Relaxed point defects in TiSe4Li3Tl (Pnma)

Each is one defect in a periodic cell, named by the atoms that it adds and removes. Nearby atoms may have rearranged, and its site needn't be the most stable one. Unless it was free, the lattice is the bulk crystal's, which may come from another functional.

One interstitial Tl atom (Li24Se32Ti8Tl9, charge +1), loosely relaxed in r2SCAN+rVV10:
73
Lattice="0 8.5449 -7.6889 0 8.5449 7.6889 14.059 0 0" pbc="T T T"
Li 11.579 8.636 -6.637
Se 2.369 8.669 -6.158
Se 5.701 6.412 -5.492
Se 9.372 8.708 -5.435
Se 6.06 10.72 -5.448
Li 8.257 6.411 -5.003
Li 4.552 8.683 -4.944
Ti 8.32 10.684 -4.638
Tl 0.051 8.525 -3.892
Tl 0.037 12.795 -3.799
Ti 5.691 6.412 -3.124
Li 9.542 4.356 -2.877
Li 9.541 8.462 -2.875
Li 5.754 10.701 -2.85
Li 9.493 12.911 -2.697
Se 4.654 4.41 -2.35
Se 7.982 6.409 -2.44
Se 4.654 8.415 -2.352
Se 8.284 10.643 -2.261
Se 4.65 12.958 -2.311
Se 1.272 2.14 -1.586
Se 1.012 6.409 -1.563
Se 1.271 10.676 -1.588
Se 0.964 14.955 -1.598
Se 11.7 4.422 -1.483
Se 11.699 8.392 -1.485
Se 11.71 12.955 -1.537
Li 2.496 4.359 -1.052
Li 2.497 8.46 -1.053
Li 2.474 12.929 -1.067
Li 12.816 2.106 -0.996
Li 12.816 10.71 -0.996
Ti 12.843 6.408 -0.77
Ti 12.766 14.954 -0.794
Tl 6.98 0.031 -0.017
Tl 6.88 4.224 -0.038
Tl 6.872 8.598 -0.036
Tl 6.981 12.792 -0.019
Tl 9.635 6.416 0.141
Ti 1.322 2.127 0.789
Ti 1.322 10.69 0.787
Li 1.327 6.41 1.05
Li 1.262 14.954 0.999
Li 11.58 12.726 1.052
Li 11.698 4.092 1.163
Li 11.699 8.727 1.162
Se 2.379 4.123 1.534
Se 2.38 8.695 1.534
Se 2.369 12.693 1.528
Se 13.126 2.086 1.612
Se 12.826 6.41 1.614
Se 13.128 10.731 1.611
Se 12.795 14.955 1.585
Se 6.059 10.649 2.241
Se 5.801 6.411 2.273
Se 9.372 12.66 2.252
Se 9.453 4.132 2.396
Se 9.456 8.689 2.4
Li 4.552 12.685 2.745
Li 4.542 4.191 2.794
Li 4.542 8.631 2.795
Li 8.274 6.411 2.974
Ti 8.32 10.682 3.05
Tl 0.053 12.839 3.798
Tl 0.038 8.569 3.892
Ti 5.717 6.411 4.655
Li 5.756 10.667 4.839
Li 9.493 8.454 4.994
Se 4.65 8.41 5.377
Se 8.285 10.721 5.429
Se 7.968 6.411 5.504
Se 11.709 8.407 6.151
Li 2.475 8.433 6.624

One interstitial Tl atom (Li24Se32Ti8Tl9, charge +2, atomic moments summing to 0.7 μB), loosely relaxed in r2SCAN+rVV10:
73
Lattice="0 8.5449 -7.6889 0 8.5449 7.6889 14.059 0 0" pbc="T T T"
Li 11.745 8.523 -6.414
Se 2.353 8.682 -6.152
Se 5.709 6.415 -5.469
Se 6.039 10.692 -5.46
Se 9.368 8.703 -5.415
Li 8.228 6.371 -4.924
Li 4.513 8.669 -4.909
Ti 8.257 10.693 -4.615
Tl 0.079 8.541 -3.781
Tl 0.08 12.814 -3.774
Ti 5.7 6.436 -3.091
Li 9.477 4.426 -2.818
Li 5.711 10.684 -2.834
Li 9.506 8.452 -2.74
Li 9.511 12.919 -2.737
Se 4.632 4.445 -2.338
Se 7.973 6.435 -2.303
Se 4.634 8.415 -2.325
Se 8.262 10.684 -2.262
Se 4.631 12.95 -2.308
Se 1.349 2.134 -1.593
Se 0.938 6.399 -1.582
Se 11.707 8.382 -1.555
Se 1.27 10.677 -1.561
Se 0.933 14.954 -1.57
Se 11.663 4.348 -1.474
Se 11.711 12.959 -1.549
Li 12.953 2.119 -1.053
Li 2.478 4.396 -1.053
Li 2.478 8.434 -1.024
Li 12.799 10.669 -1.026
Li 2.471 12.924 -1.014
Ti 12.757 6.408 -0.765
Ti 12.752 14.935 -0.755
Tl 10.048 2.145 -0.014
Tl 6.818 4.392 -0.038
Tl 6.974 8.545 -0.024
Tl 6.969 12.807 -0.024
Tl 6.821 16.995 -0.04
Ti 1.319 2.135 0.789
Ti 1.27 10.674 0.816
Li 1.277 6.405 1.028
Li 11.534 8.671 1.04
Li 11.54 12.667 1.043
Li 1.271 14.95 1.042
Li 11.743 4.282 1.287
Se 2.356 4.134 1.533
Se 13.091 2.132 1.6
Se 12.823 6.494 1.607
Se 2.319 8.679 1.581
Se 13.06 10.668 1.596
Se 2.31 12.671 1.592
Se 12.816 14.852 1.617
Se 5.702 6.41 2.241
Se 9.369 4.14 2.288
Se 9.367 8.689 2.306
Se 6.041 10.681 2.256
Se 9.366 12.669 2.297
Li 4.505 4.161 2.796
Li 8.219 6.451 2.786
Li 4.518 8.648 2.768
Li 4.522 12.721 2.757
Ti 8.304 10.68 3.02
Tl 0.006 8.583 3.831
Tl 14.052 12.757 3.829
Ti 5.694 6.39 4.618
Li 5.615 10.685 4.845
Li 9.475 8.394 4.885
Se 7.968 6.387 5.406
Se 4.625 8.385 5.365
Se 8.146 10.69 5.434
Se 11.66 8.445 6.229
Li 2.47 8.414 6.643

Se in place of one Li atom (Li23Se33Ti8Tl8, charge +1), loosely relaxed in r2SCAN+rVV10:
72
Lattice="0 8.5449 -7.6889 0 8.5449 7.6889 14.059 0 0" pbc="T T T"
Li 11.54 8.635 -6.66
Se 2.346 8.673 -6.151
Se 6.062 10.68 -5.463
Se 5.717 6.395 -5.448
Se 9.382 8.675 -5.404
Li 8.256 6.409 -4.883
Li 4.554 8.658 -4.923
Ti 8.324 10.682 -4.671
Tl 14.055 8.464 -4.048
Tl 0.152 4.315 -3.793
Ti 5.719 6.412 -3.071
Li 5.799 10.68 -2.858
Li 9.505 4.376 -2.784
Li 9.478 8.457 -2.832
Li 9.482 12.905 -2.833
Se 4.642 4.424 -2.328
Se 7.988 6.419 -2.278
Se 4.68 8.432 -2.333
Se 8.311 10.682 -2.288
Se 4.681 12.927 -2.332
Se 1.523 10.678 -1.814
Se 1.288 2.135 -1.59
Se 11.745 4.477 -1.549
Se 0.99 6.483 -1.505
Se 13.209 10.677 -1.495
Se 0.985 14.878 -1.511
Se 11.664 8.466 -1.395
Se 11.664 12.884 -1.389
Li 12.794 2.133 -1.079
Li 2.485 4.401 -1.05
Li 2.612 8.345 -0.974
Li 2.61 13.018 -0.98
Ti 12.807 6.426 -0.73
Ti 12.803 14.93 -0.734
Tl 7.006 4.284 -0.02
Tl 7.031 8.555 0.005
Tl 7.036 12.806 0.005
Ti 0.99 10.68 0.694
Ti 1.298 2.134 0.779
Li 11.543 4.18 1.034
Li 1.262 6.458 1.079
Li 1.258 14.903 1.073
Li 11.599 8.745 1.232
Li 11.597 12.614 1.234
Se 2.347 4.139 1.54
Se 2.237 8.815 1.49
Se 2.237 12.549 1.485
Se 13.085 2.132 1.558
Se 12.772 6.423 1.635
Se 12.769 14.938 1.629
Se 13.057 10.682 2.076
Se 5.717 6.421 2.24
Se 9.38 4.144 2.283
Se 9.347 8.682 2.311
Se 6.028 10.681 2.256
Se 9.346 12.683 2.312
Li 4.556 4.158 2.766
Li 8.257 6.41 2.805
Li 4.484 8.661 2.761
Li 4.482 12.701 2.761
Ti 8.292 10.682 3.061
Tl 14.057 4.345 3.64
Tl 0.147 8.504 3.895
Ti 5.719 6.404 4.618
Li 9.503 8.442 4.902
Li 5.749 10.681 4.865
Se 7.99 6.398 5.409
Se 4.641 8.392 5.361
Se 8.29 10.681 5.443
Se 11.743 8.335 6.135
Li 2.483 8.413 6.637
Tl 7.01 8.533 7.67

Se in place of one Li atom (Li23Se33Ti8Tl8, charge +3), loosely relaxed in r2SCAN+rVV10:
72
Lattice="0 8.5449 -7.6889 0 8.5449 7.6889 14.059 0 0" pbc="T T T"
Li 11.579 8.678 -6.648
Se 2.377 8.611 -6.19
Se 5.913 10.759 -5.459
Se 5.787 6.409 -5.431
Se 9.414 8.692 -5.279
Se 4.56 8.677 -4.975
Li 8.474 6.41 -4.845
Ti 8.297 10.615 -4.547
Tl 14.045 12.853 -3.786
Tl 13.917 8.522 -3.706
Ti 5.841 6.323 -2.991
Li 9.64 4.305 -2.868
Li 9.526 8.443 -2.677
Li 5.745 10.864 -2.693
Li 9.544 12.881 -2.745
Se 4.731 8.417 -2.354
Se 4.721 4.414 -2.253
Se 4.643 13.053 -2.257
Se 8.054 6.33 -2.222
Se 8.245 10.651 -2.183
Se 1.314 2.147 -1.581
Se 0.933 6.4 -1.596
Se 1.271 10.683 -1.597
Se 11.688 4.379 -1.487
Se 11.701 8.398 -1.518
Se 11.714 12.966 -1.538
Se 0.961 14.973 -1.537
Li 2.445 4.417 -1.091
Li 2.357 8.435 -1.073
Li 12.826 2.121 -1.033
Li 12.793 10.691 -1.004
Li 2.439 12.926 -1.036
Ti 12.736 6.384 -0.76
Ti 12.738 14.977 -0.781
Tl 7.121 4.211 -0.109
Tl 7.065 12.856 -0.058
Tl 6.92 8.566 0.19
Ti 1.306 2.216 0.771
Ti 1.29 10.66 0.789
Li 1.206 6.462 1.028
Li 11.613 12.706 1.047
Li 1.161 14.797 1.028
Li 11.564 4.143 1.088
Li 11.588 8.653 1.062
Se 2.343 4.186 1.487
Se 2.401 8.671 1.489
Se 13.156 2.132 1.583
Se 12.743 6.396 1.617
Se 13.096 10.659 1.595
Se 2.334 12.662 1.553
Se 12.747 14.98 1.601
Se 9.293 8.672 2.14
Se 6.033 10.743 2.229
Se 9.378 12.681 2.232
Se 9.317 4.02 2.346
Se 5.777 6.384 2.255
Li 8.318 6.369 2.799
Li 4.529 8.657 2.8
Li 4.367 4.34 2.891
Li 4.386 12.596 2.855
Ti 8.316 10.691 2.974
Tl 14.053 8.525 3.816
Tl 13.991 12.802 3.835
Ti 5.784 6.443 4.633
Li 9.608 8.422 4.77
Li 5.836 10.679 4.834
Se 8.056 6.408 5.406
Se 4.772 8.456 5.406
Se 8.363 10.667 5.352
Se 11.69 8.428 6.146
Li 2.508 8.416 6.451
Tl 7.254 8.575 7.432

Se in place of one Li atom (Li23Se33Ti8Tl8, charge -1), loosely relaxed in r2SCAN+rVV10:
72
Lattice="0 8.5449 -7.6889 0 8.5449 7.6889 14.059 0 0" pbc="T T T"
Tl 6.766 8.53 -7.548
Li 11.59 8.651 -6.601
Se 2.454 8.712 -6.285
Se 5.75 6.298 -5.61
Se 6.129 10.809 -5.59
Se 9.338 8.716 -5.514
Li 8.197 6.403 -4.972
Ti 8.326 10.741 -4.732
Tl 0.201 8.531 -3.893
Se 3.842 8.448 -3.543
Ti 5.55 6.584 -3.213
Li 5.614 10.41 -2.964
Li 9.491 8.462 -2.931
Li 9.432 4.497 -2.798
Li 9.463 12.913 -2.779
Se 7.889 6.521 -2.457
Se 4.659 4.49 -2.438
Se 8.231 10.672 -2.356
Se 4.676 12.907 -2.386
Se 1.271 2.161 -1.635
Se 11.665 4.421 -1.555
Se 0.939 6.392 -1.576
Se 1.227 10.71 -1.592
Se 0.962 14.955 -1.632
Se 11.655 8.418 -1.545
Se 11.677 12.987 -1.537
Se 4.896 8.3 -1.343
Li 2.529 4.396 -1.098
Li 2.409 8.448 -1.074
Li 2.513 12.924 -1.101
Li 12.81 2.158 -1.021
Li 12.764 10.698 -1.036
Ti 12.729 6.419 -0.811
Ti 12.774 14.966 -0.795
Tl 7.062 4.425 -0.05
Tl 6.988 12.748 -0.021
Tl 7.6 8.484 0.057
Ti 1.333 2.135 0.746
Ti 1.277 10.704 0.785
Li 1.247 6.399 1.003
Li 1.317 14.98 0.968
Li 11.593 4.153 1.05
Li 11.609 8.665 1.055
Li 11.574 12.754 1.061
Se 2.375 4.143 1.513
Se 2.38 12.679 1.509
Se 13.132 2.124 1.575
Se 12.785 6.411 1.565
Se 2.272 8.701 1.578
Se 13.073 10.722 1.573
Se 12.842 14.965 1.583
Se 5.827 6.438 2.239
Se 6.154 10.581 2.22
Se 9.438 4.215 2.306
Se 9.401 12.682 2.305
Se 9.577 8.704 2.536
Li 4.59 4.188 2.719
Li 4.55 8.62 2.694
Li 4.631 12.661 2.705
Li 8.339 6.448 2.914
Ti 8.38 10.692 3.116
Tl 14.054 4.276 3.812
Tl 14.003 8.579 3.817
Tl 0.018 12.832 3.829
Ti 5.721 6.395 4.616
Li 5.753 10.694 4.834
Li 9.43 8.483 5.123
Se 4.625 8.403 5.28
Se 7.958 6.409 5.482
Se 8.264 10.765 5.483
Se 11.71 8.421 6.184
Li 2.469 8.454 6.524

Se in place of one Li atom (Li23Se33Ti8Tl8, charge -3), loosely relaxed in r2SCAN+rVV10:
72
Lattice="0 8.5449 -7.6889 0 8.5449 7.6889 14.059 0 0" pbc="T T T"
Tl 6.501 8.524 -7.379
Li 11.581 8.679 -6.577
Se 2.605 8.856 -6.616
Se 5.623 6.238 -5.576
Se 9.289 8.671 -5.511
Se 6.164 10.894 -5.52
Li 8.052 6.373 -4.968
Ti 8.354 10.729 -4.69
Tl 0.041 4.414 -3.853
Tl 0.94 8.58 -3.946
Se 4.069 8.608 -3.326
Ti 5.315 6.513 -3.052
Li 5.667 10.531 -3.03
Li 9.417 8.395 -2.903
Se 4.479 4.161 -2.757
Li 9.344 4.474 -2.777
Li 9.417 12.839 -2.636
Se 7.751 6.489 -2.489
Se 8.185 10.595 -2.305
Se 4.69 12.9 -2.274
Se 1.204 2.327 -1.777
Se 0.942 15.009 -1.762
Se 11.623 4.475 -1.567
Se 0.923 6.477 -1.591
Se 11.624 8.457 -1.563
Se 1.247 10.739 -1.619
Se 11.68 13.017 -1.516
Li 2.452 12.976 -1.159
Li 12.789 2.213 -1.057
Li 2.908 8.433 -1.071
Li 12.774 10.707 -1.085
Li 2.885 4.798 -0.982
Ti 12.727 6.475 -0.847
Ti 12.781 15.015 -0.844
Se 4.648 6.703 -0.557
Tl 6.611 4.398 -0.31
Tl 7.236 8.253 0.02
Tl 7.003 12.79 0.084
Ti 1.358 2.228 0.589
Ti 1.271 10.761 0.743
Li 1.389 15.141 0.814
Li 11.635 4.179 1.045
Li 1.332 6.505 0.955
Li 11.582 8.687 1.013
Li 11.616 12.84 1.071
Se 2.312 12.78 1.419
Se 13.187 2.111 1.509
Se 12.833 6.457 1.538
Se 13.058 10.764 1.526
Se 12.929 15.053 1.523
Se 2.362 4.194 1.554
Se 2.311 8.822 1.623
Se 6.198 10.475 2.118
Se 9.427 12.681 2.315
Se 9.594 4.158 2.481
Se 6.045 6.3 2.462
Se 9.575 8.637 2.505
Li 4.608 12.532 2.497
Li 4.635 8.441 2.618
Li 4.564 4.211 2.818
Li 8.484 6.363 3.07
Ti 8.411 10.644 3.054
Tl 14.015 4.237 3.718
Tl 13.945 8.678 3.766
Li 5.762 10.58 4.68
Ti 5.796 6.376 4.777
Li 9.43 8.487 5.095
Se 4.599 8.381 5.222
Se 8.239 10.712 5.413
Se 8.037 6.43 5.655
Se 11.692 8.468 6.171
Li 2.363 8.614 6.267

Se in place of one Li atom (Li23Se33Ti8Tl8, charge +2, atomic moments summing to 0.6 μB), relaxed in r2SCAN+rVV10:
72
Lattice="0 8.5449 -7.6889 0 8.5449 7.6889 14.059 0 0" pbc="T T T"
Li 11.589 8.667 -6.644
Se 2.319 8.635 -6.234
Se 5.898 6.285 -5.601
Se 9.397 8.659 -5.357
Se 5.972 10.796 -5.412
Li 8.425 6.338 -4.936
Se 4.381 9.01 -4.646
Ti 8.34 10.611 -4.578
Tl 13.954 8.558 -3.768
Tl 14.057 12.845 -3.815
Ti 5.779 6.425 -3.208
Li 9.57 4.318 -2.834
Li 9.547 8.373 -2.769
Li 5.805 10.871 -2.655
Li 9.517 12.881 -2.728
Se 4.68 4.503 -2.417
Se 7.975 6.348 -2.33
Se 4.768 8.46 -2.193
Se 8.308 10.6 -2.216
Se 4.646 13.034 -2.221
Se 1.258 2.15 -1.6
Se 0.945 6.406 -1.612
Se 1.284 10.682 -1.598
Se 0.965 14.964 -1.564
Se 11.671 4.417 -1.519
Se 11.694 8.415 -1.521
Se 11.713 12.965 -1.542
Li 2.466 4.39 -1.114
Li 2.374 8.436 -1.06
Li 12.777 2.15 -1.035
Li 12.81 10.693 -1.016
Li 2.439 12.927 -1.028
Ti 12.745 6.403 -0.783
Ti 12.754 14.971 -0.785
Tl 6.991 4.303 -0.181
Tl 7.122 12.761 0.003
Tl 7.144 8.454 0.195
Ti 1.262 2.186 0.763
Ti 1.306 10.659 0.787
Li 1.232 6.419 1.008
Li 11.634 12.705 1.044
Li 1.212 14.846 1.022
Li 11.538 4.176 1.064
Li 11.6 8.655 1.065
Se 2.364 4.145 1.482
Se 2.38 8.659 1.503
Se 13.092 2.165 1.581
Se 12.769 6.399 1.593
Se 13.109 10.663 1.584
Se 2.343 12.654 1.558
Se 12.773 14.972 1.596
Se 6.096 10.638 2.207
Se 9.31 4.055 2.331
Se 5.795 6.375 2.3
Se 9.406 8.624 2.318
Se 9.439 12.6 2.27
Li 4.54 12.647 2.673
Li 4.541 8.625 2.766
Li 4.4 4.303 2.902
Li 8.317 6.365 2.898
Ti 8.351 10.636 3.047
Tl 14.046 8.528 3.816
Tl 14.009 12.809 3.826
Ti 5.758 6.44 4.676
Li 5.78 10.7 4.804
Li 9.542 8.417 4.934
Se 4.705 8.459 5.372
Se 8.294 10.676 5.424
Se 8.016 6.405 5.505
Se 11.709 8.422 6.151
Li 2.476 8.441 6.491
Tl 7.029 8.566 7.582

Se in place of one Li atom (Li23Se33Ti8Tl8, charge -2, atomic moments summing to 0.7 μB), loosely relaxed in r2SCAN+rVV10:
72
Lattice="0 8.5449 -7.6889 0 8.5449 7.6889 14.059 0 0" pbc="T T T"
Tl 6.696 8.46 -7.506
Li 11.604 8.72 -6.576
Se 2.497 8.897 -6.346
Se 5.675 6.26 -5.564
Se 6.101 10.763 -5.587
Se 9.32 8.665 -5.517
Li 8.137 6.352 -4.988
Ti 8.307 10.697 -4.748
Tl 0.387 8.626 -3.954
Tl 0.073 4.371 -3.82
Se 4.108 8.417 -3.242
Ti 5.503 6.344 -3.103
Li 5.64 10.443 -3.06
Li 9.451 8.404 -2.921
Li 9.438 4.416 -2.835
Li 9.45 12.845 -2.761
Se 4.634 4.105 -2.636
Se 7.885 6.412 -2.486
Se 8.177 10.609 -2.364
Se 4.673 12.835 -2.339
Se 1.257 2.29 -1.698
Se 0.974 15.048 -1.658
Se 11.657 4.476 -1.578
Se 0.912 6.497 -1.6
Se 11.643 8.486 -1.581
Se 1.242 10.754 -1.61
Se 11.687 13.06 -1.545
Li 2.594 8.505 -1.081
Li 12.767 10.753 -1.068
Li 2.481 12.989 -1.126
Li 12.822 2.224 -1.034
Li 2.936 4.908 -1
Ti 12.716 6.489 -0.843
Se 4.675 7.049 -0.767
Ti 12.79 15.04 -0.806
Tl 6.844 4.374 -0.169
Tl 7.339 8.326 -0.022
Tl 6.985 12.744 0.021
Ti 1.354 2.286 0.669
Ti 1.265 10.78 0.764
Li 1.385 15.126 0.934
Li 11.588 4.213 1.037
Li 1.249 6.522 0.968
Li 11.585 8.722 1.015
Li 11.604 12.838 1.054
Se 2.396 4.29 1.509
Se 12.785 6.477 1.54
Se 13.058 10.788 1.548
Se 2.356 12.768 1.46
Se 13.161 2.207 1.556
Se 2.274 8.811 1.608
Se 12.891 15.047 1.569
Se 6.187 10.465 2.135
Se 9.445 4.157 2.322
Se 9.41 12.632 2.261
Se 5.889 6.325 2.352
Se 9.567 8.617 2.493
Li 4.647 12.535 2.566
Li 4.565 8.501 2.659
Li 4.564 4.137 2.762
Li 8.365 6.376 2.946
Ti 8.406 10.616 3.05
Tl 0.031 4.351 3.759
Tl 13.983 8.682 3.819
Ti 5.739 6.324 4.698
Li 5.812 10.48 4.718
Li 9.452 8.437 5.076
Se 4.588 8.324 5.275
Se 8.276 10.695 5.421
Se 7.991 6.371 5.53
Se 11.704 8.493 6.201
Li 2.424 8.603 6.484

Se in place of one Ti atom (Li24Se33Ti7Tl8, charge +2), relaxed in r2SCAN+rVV10:
72
Lattice="0 8.5449 -7.6889 0 8.5449 7.6889 14.059 0 0" pbc="T T T"
Li 11.582 8.501 -6.683
Se 2.452 8.762 -6.219
Se 5.615 6.499 -5.47
Se 9.478 8.688 -5.4
Se 6.157 10.679 -5.429
Li 8.234 6.431 -4.92
Li 4.64 8.791 -4.799
Ti 8.414 10.684 -4.625
Tl 14.052 8.504 -3.661
Tl 0.085 12.815 -3.687
Ti 5.677 6.438 -3.075
Li 9.492 4.399 -2.793
Li 9.526 8.402 -2.795
Li 5.879 10.676 -2.768
Li 9.518 12.956 -2.795
Se 4.675 4.404 -2.34
Se 7.947 6.423 -2.324
Se 4.667 8.442 -2.271
Se 8.391 10.677 -2.245
Se 4.676 12.916 -2.245
Se 0.977 6.405 -1.583
Se 11.766 12.92 -1.629
Se 1 14.954 -1.626
Se 1.088 2.085 -1.475
Se 11.669 4.485 -1.477
Se 11.73 8.413 -1.547
Se 1.278 10.666 -1.541
Li 2.483 4.362 -1.226
Li 12.558 2.137 -1.032
Li 2.513 8.437 -1.002
Li 12.807 10.666 -0.993
Li 2.511 12.901 -1.003
Ti 12.792 14.914 -0.834
Ti 12.789 6.442 -0.744
Tl 7.04 4.269 -0.046
Tl 7.045 8.527 -0.012
Tl 7.063 12.833 0.01
Ti 1.278 10.682 0.835
Se 1.222 2.153 0.883
Li 1.271 6.41 1.029
Li 11.526 12.691 1.009
Li 1.235 14.937 0.997
Li 11.587 4.31 1.097
Li 11.537 8.663 1.076
Se 2.535 4.096 1.421
Se 2.318 8.682 1.607
Se 13.061 10.683 1.601
Se 2.309 12.686 1.598
Se 12.816 14.896 1.552
Se 12.988 2.125 1.658
Se 12.856 6.469 1.652
Se 5.569 6.315 2.233
Se 6.071 10.682 2.23
Se 9.436 4.151 2.304
Se 9.359 8.663 2.287
Se 9.388 12.7 2.305
Li 8.204 6.387 2.756
Li 4.553 8.664 2.776
Li 4.558 12.711 2.753
Li 4.624 4.01 2.922
Ti 8.334 10.684 3.041
Tl 14.049 8.612 3.813
Tl 13.965 12.814 3.796
Ti 5.665 6.381 4.631
Li 5.802 10.69 4.844
Li 9.483 8.415 4.865
Se 7.943 6.401 5.355
Se 4.691 8.427 5.38
Se 8.324 10.678 5.425
Se 11.688 8.339 6.116
Li 2.516 8.424 6.526
Tl 7.086 8.531 7.653

Se in place of one Ti atom (Li24Se33Ti7Tl8, charge -2), loosely relaxed in r2SCAN+rVV10:
72
Lattice="0 8.5449 -7.6889 0 8.5449 7.6889 14.059 0 0" pbc="T T T"
Tl 6.92 8.549 -7.634
Li 11.517 8.675 -6.688
Se 2.523 8.449 -6.176
Se 5.79 6.381 -5.38
Se 9.317 8.677 -5.375
Se 6.021 10.682 -5.364
Li 8.308 6.377 -4.806
Li 4.534 8.62 -4.819
Ti 8.292 10.681 -4.607
Tl 0.049 8.524 -3.903
Ti 5.753 6.388 -3.004
Li 9.519 8.438 -2.777
Li 5.757 10.682 -2.773
Li 9.524 12.923 -2.775
Li 9.554 4.337 -2.717
Se 4.641 4.44 -2.268
Se 8.021 6.377 -2.203
Se 4.713 8.392 -2.237
Se 8.29 10.682 -2.227
Se 4.714 12.972 -2.234
Se 0.949 6.368 -1.569
Se 11.684 8.401 -1.552
Se 1.32 10.681 -1.637
Se 11.691 12.961 -1.554
Se 0.954 14.995 -1.561
Se 11.748 4.318 -1.543
Li 2.451 8.387 -1.099
Li 12.833 10.681 -1.086
Li 2.454 12.975 -1.094
Li 2.307 4.118 -1.012
Li 13.31 2.136 -0.757
Ti 12.737 6.365 -0.83
Ti 12.741 14.995 -0.83
Tl 7.051 8.534 0.039
Tl 7.051 12.828 0.042
Tl 6.92 4.271 0.055
Ti 1.342 10.68 0.739
Li 11.516 4.144 1.006
Li 1.187 6.433 1.016
Li 11.63 8.638 1.048
Li 11.631 12.722 1.046
Li 1.184 14.93 1.025
Se 2.542 4.38 1.497
Se 12.708 6.361 1.541
Se 2.405 8.679 1.457
Se 13.132 10.678 1.504
Se 2.404 12.681 1.459
Se 12.704 15.002 1.538
Se 1.273 2.144 1.586
Se 12.717 2.136 1.858
Se 9.315 4.142 2.314
Se 5.794 6.439 2.314
Se 6.05 10.68 2.285
Se 9.417 8.706 2.359
Se 9.416 12.656 2.357
Li 4.493 8.644 2.833
Li 4.495 12.718 2.831
Li 4.538 4.202 2.873
Li 8.31 6.44 2.887
Ti 8.309 10.681 3.106
Tl 0.087 4.299 3.783
Tl 0.079 8.601 3.862
Tl 0.072 12.753 3.862
Ti 5.756 6.432 4.689
Li 5.696 10.682 4.89
Li 9.557 8.481 4.974
Se 4.639 8.38 5.423
Se 8.024 6.44 5.491
Se 1.335 10.679 5.489
Se 8.241 10.681 5.483
Se 11.754 8.493 6.142
Li 2.308 8.703 6.687

Se in place of one Ti atom (Li24Se33Ti7Tl8, charge -4), loosely relaxed in r2SCAN+rVV10:
72
Lattice="0 8.5449 -7.6889 0 8.5449 7.6889 14.059 0 0" pbc="T T T"
Tl 6.747 8.622 -7.548
Li 11.549 8.746 -6.618
Se 2.639 8.235 -6.238
Se 5.915 6.374 -5.409
Se 9.286 8.686 -5.344
Se 5.957 10.634 -5.182
Li 8.381 6.355 -4.752
Li 4.47 8.522 -4.785
Ti 8.254 10.669 -4.529
Tl 0.504 8.783 -4.406
Ti 5.78 6.315 -3.044
Li 9.482 8.384 -2.748
Li 9.474 12.898 -2.689
Li 9.502 4.266 -2.641
Li 5.714 10.623 -2.632
Se 4.581 4.37 -2.525
Se 8.02 6.292 -2.167
Se 4.717 8.281 -2.177
Se 8.275 10.633 -2.144
Se 4.729 12.986 -2.138
Se 0.882 6.352 -1.653
Se 11.733 4.31 -1.587
Se 11.634 8.419 -1.56
Se 1.317 10.658 -1.639
Se 0.885 14.952 -1.574
Se 11.573 12.974 -1.391
Li 2.226 4.069 -1.104
Li 2.382 8.308 -1.113
Li 12.816 10.677 -1.122
Li 2.395 12.942 -1.091
Ti 12.691 6.378 -0.89
Ti 12.705 15.002 -0.762
Li 13.595 2.356 -0.658
Tl 7.11 8.417 0.054
Tl 7.135 12.813 0.08
Tl 6.345 4.211 0.158
Ti 1.313 10.608 0.732
Li 11.453 4.105 0.987
Se 3.4 4.853 1.002
Li 1.181 6.081 0.951
Li 11.602 8.626 0.997
Li 1.259 14.856 1.002
Li 11.67 12.749 1.159
Se 1.36 3.441 1.31
Se 2.315 8.588 1.45
Se 12.639 6.369 1.48
Se 13.095 10.651 1.487
Se 2.403 12.58 1.454
Se 12.746 15.043 1.609
Se 12.795 2.187 1.745
Se 6.068 10.606 2.224
Se 9.262 4.131 2.415
Se 9.463 8.683 2.43
Se 9.434 12.61 2.419
Se 5.95 6.506 2.461
Li 4.571 12.733 2.64
Li 4.414 8.587 2.828
Li 4.557 4.212 3.006
Li 8.402 6.439 3.038
Ti 8.305 10.638 3.123
Tl 13.829 4.2 3.695
Tl 14.037 8.536 3.847
Tl 0.064 12.731 3.828
Ti 5.788 6.467 4.799
Li 5.653 10.636 4.803
Li 9.554 8.508 5.062
Se 1.391 10.596 5.339
Se 4.587 8.387 5.431
Se 8.16 10.653 5.488
Se 8.048 6.48 5.64
Se 11.741 8.502 6.2
Li 2.225 8.713 6.785
